Hexagonal Rb4CuPBr3 from first principles

Rb4CuPBr3 was derived from Rb4CuAsBr3 (P-6m2; itself a randomly generated crystal) by replacing As by P.

Method
The geometry is from PBE (Quantum ESPRESSO, 45 Ry cutoff) under symmetry constraints. Values from the machine-learned potential PET-OMat-S follow a separate relaxation.

Computing times, on virtual CPUs of a shared server
Method | k-points | One run
PBE (Quantum ESPRESSO) | 4×4×7 | 4.1 min on 8 CPUs
PET-OMat-S | n/a | under 1 s on 1 CPU
One run is the wall time to compute the 9-atom cell from scratch, at fixed geometry with those k-points, plus any analysis of its bands, orbitals and charges, which differs between methods.

The density of states is a broadened average over interpolated bands, and can be 20% or more from the value at the Fermi level itself. The formation energy's elemental references include the Br2 molecule and orthorhombic P. The spins were started parallel, and another order may lie lower.

Structure
data_Rb4CuPBr3
_symmetry_space_group_name_H-M 'P-6m2'
_symmetry_Int_Tables_number 187
_cell_length_a 10.156
_cell_length_b 10.156
_cell_length_c 4.253
_cell_angle_alpha 90
_cell_angle_beta 90
_cell_angle_gamma 120
loop_
_atom_site_label
_atom_site_fract_x
_atom_site_fract_y
_atom_site_fract_z
Cu1 0.6667 0.3333 0
P1 0.6667 0.3333 0.5
Br1 0.1669 0.3338 0
Rb1 0.0417 0.5209 0.5
Rb2 0 0 0.5

Stability
At 0 K, local-orbital RPBE in the program SIESTA finds a vibration that is very soft or unstable.

Properties
Property | Method and value
Formation energy (eV/atom) | PBE gives −1.182, PET-OMat-S gives −1.191
Spin moment per atom (μB) | PBE gives 0.01
Volume per atom (Å³) | PBE gives 42.21, PET-OMat-S gives 42.12
Bulk modulus (GPa) | PET-OMat-S gives 14
Density of states at E_F (states/eV per atom) | PBE gives 0.23
Highest phonon at Γ (cm⁻¹) | PET-OMat-S gives 507

It has no band gap in PBE, and the states at the Fermi level are mainly P p and Cu d.